Relaxed structures: I4/mcm Co2B(110) on P42/mnm MnO2(100)

4 cells of Co2B(110) on 5 of MnO2(100), with [001] along [010]; the film is strained by +3.2% and +3.0% in the plane and −3.4% along its normal. The learned potential PET-MAD placed the film on the substrate, for up to three pairs of terminations. DFT then relaxed up to 6 Å on each side of the interface, with the rest of the substrate held and the rest of the film rigid, and the same atoms of each slab alone.

The strained slab of I4/mcm Co2B(110) alone (32 B and 64 Co atoms), relaxed in r2SCAN+rVV10:
96
Lattice="0 4.3807 0 -14.3123 0 0 0 0 25.6" pbc="T T F"
Co -10.5 1.703 6.695
Co -8.123 1.703 6.698
Co -3.344 1.703 6.695
Co -0.967 1.703 6.698
Co -14.078 3.893 6.695
Co -11.701 3.893 6.698
Co -6.922 3.893 6.695
Co -4.545 3.893 6.698
Co -12.888 1.703 7.607
Co -5.732 1.703 7.607
Co -9.31 3.894 7.607
Co -2.154 3.894 7.607
B -11.099 0.607 8.298
B -7.521 0.61 8.298
B -3.943 0.607 8.298
B -0.365 0.61 8.298
B -11.099 2.8 8.298
B -7.521 2.797 8.298
B -3.943 2.8 8.298
B -0.365 2.797 8.298
Co -9.311 1.703 8.846
Co -2.155 1.703 8.846
Co -12.889 3.894 8.846
Co -5.733 3.894 8.846
Co -14.105 1.703 9.976
Co -11.672 1.703 9.976
Co -6.949 1.703 9.976
Co -4.516 1.703 9.976
Co -10.527 3.894 9.976
Co -8.094 3.894 9.976
Co -3.371 3.894 9.976
Co -0.938 3.894 9.976
Co -9.311 1.703 11.162
Co -2.155 1.703 11.162
Co -12.889 3.893 11.162
Co -5.733 3.893 11.162
B -11.1 0.608 11.687
B -7.522 0.608 11.687
B -3.944 0.608 11.687
B -0.366 0.608 11.687
B -11.1 2.799 11.687
B -7.522 2.799 11.687
B -3.944 2.799 11.687
B -0.366 2.799 11.687
Co -12.889 1.703 12.235
Co -5.733 1.703 12.235
Co -9.311 3.894 12.235
Co -2.155 3.894 12.235
Co -10.516 1.703 13.365
Co -8.105 1.703 13.365
Co -3.36 1.703 13.365
Co -0.949 1.703 13.365
Co -14.094 3.894 13.365
Co -11.683 3.894 13.365
Co -6.938 3.894 13.365
Co -4.527 3.894 13.365
Co -12.889 1.703 14.496
Co -5.733 1.703 14.496
Co -9.311 3.894 14.496
Co -2.155 3.894 14.496
B -11.1 0.608 15.043
B -7.522 0.608 15.043
B -3.944 0.608 15.043
B -0.366 0.608 15.043
B -11.1 2.799 15.043
B -7.522 2.799 15.043
B -3.944 2.799 15.043
B -0.366 2.799 15.043
Co -9.311 1.703 15.591
Co -2.155 1.703 15.591
Co -12.889 3.894 15.591
Co -5.733 3.894 15.591
Co -14.094 1.703 16.721
Co -11.683 1.703 16.721
Co -6.938 1.703 16.721
Co -4.527 1.703 16.721
Co -10.516 3.894 16.721
Co -8.105 3.894 16.721
Co -3.36 3.894 16.721
Co -0.949 3.894 16.721
Co -9.311 1.703 17.852
Co -2.155 1.703 17.852
Co -12.889 3.894 17.852
Co -5.733 3.894 17.852
B -11.1 0.608 18.399
B -7.522 0.608 18.399
B -3.944 0.608 18.399
B -0.366 0.608 18.399
B -11.1 2.799 18.399
B -7.522 2.799 18.399
B -3.944 2.799 18.399
B -0.366 2.799 18.399
Co -12.889 1.703 18.947
Co -5.733 1.703 18.947
Co -9.311 3.894 18.947
Co -2.155 3.894 18.947

The strained slab of I4/mcm Co2B(110) alone (32 B and 64 Co atoms), relaxed in r2SCAN+rVV10:
96
Lattice="0 4.3807 0 -14.3123 0 0 0 0 25.6" pbc="T T F"
Co -11.427 1.758 6.682
Co -4.271 1.758 6.682
Co -7.849 3.948 6.682
Co -0.693 3.948 6.682
B -13.216 0.665 7.168
B -9.638 0.661 7.168
B -6.06 0.665 7.168
B -2.482 0.661 7.168
B -13.217 2.851 7.168
B -9.638 2.855 7.168
B -6.06 2.851 7.168
B -2.482 2.855 7.168
Co -7.85 1.758 7.603
Co -0.694 1.758 7.603
Co -11.428 3.948 7.603
Co -4.272 3.948 7.603
Co -12.65 1.758 8.848
Co -10.204 1.758 8.847
Co -5.494 1.758 8.848
Co -3.047 1.758 8.847
Co -13.782 3.948 8.847
Co -9.072 3.948 8.848
Co -6.626 3.948 8.847
Co -1.916 3.948 8.848
Co -7.849 1.758 9.963
Co -0.693 1.758 9.963
Co -11.427 3.949 9.963
Co -4.271 3.949 9.963
B -13.216 0.663 10.541
B -9.638 0.663 10.541
B -6.06 0.663 10.541
B -2.482 0.663 10.541
B -13.216 2.854 10.541
B -9.638 2.853 10.541
B -6.06 2.854 10.541
B -2.482 2.853 10.541
Co -11.427 1.758 11.058
Co -4.271 1.758 11.058
Co -7.849 3.949 11.058
Co -0.693 3.949 11.058
Co -13.799 1.758 12.235
Co -9.054 1.758 12.235
Co -6.643 1.758 12.235
Co -1.898 1.758 12.235
Co -12.632 3.949 12.235
Co -10.221 3.949 12.235
Co -5.476 3.949 12.235
Co -3.065 3.949 12.235
Co -11.427 1.758 13.365
Co -4.271 1.758 13.365
Co -7.849 3.949 13.365
Co -0.693 3.949 13.365
B -13.216 0.663 13.913
B -9.638 0.663 13.913
B -6.06 0.663 13.913
B -2.482 0.663 13.913
B -13.216 2.853 13.913
B -9.638 2.853 13.913
B -6.06 2.853 13.913
B -2.482 2.853 13.913
Co -7.849 1.758 14.46
Co -0.693 1.758 14.46
Co -11.427 3.949 14.46
Co -4.271 3.949 14.46
Co -12.632 1.758 15.591
Co -10.221 1.758 15.591
Co -5.476 1.758 15.591
Co -3.065 1.758 15.591
Co -13.799 3.949 15.591
Co -9.054 3.949 15.591
Co -6.643 3.949 15.591
Co -1.898 3.949 15.591
Co -7.849 1.758 16.721
Co -0.693 1.758 16.721
Co -11.427 3.949 16.721
Co -4.271 3.949 16.721
B -13.216 0.663 17.269
B -9.638 0.663 17.269
B -6.06 0.663 17.269
B -2.482 0.663 17.269
B -13.216 2.853 17.269
B -9.638 2.853 17.269
B -6.06 2.853 17.269
B -2.482 2.853 17.269
Co -11.427 1.758 17.816
Co -4.271 1.758 17.816
Co -7.849 3.949 17.816
Co -0.693 3.949 17.816
Co -13.799 1.758 18.947
Co -9.054 1.758 18.947
Co -6.643 1.758 18.947
Co -1.898 1.758 18.947
Co -12.632 3.949 18.947
Co -10.221 3.949 18.947
Co -5.476 3.949 18.947
Co -3.065 3.949 18.947
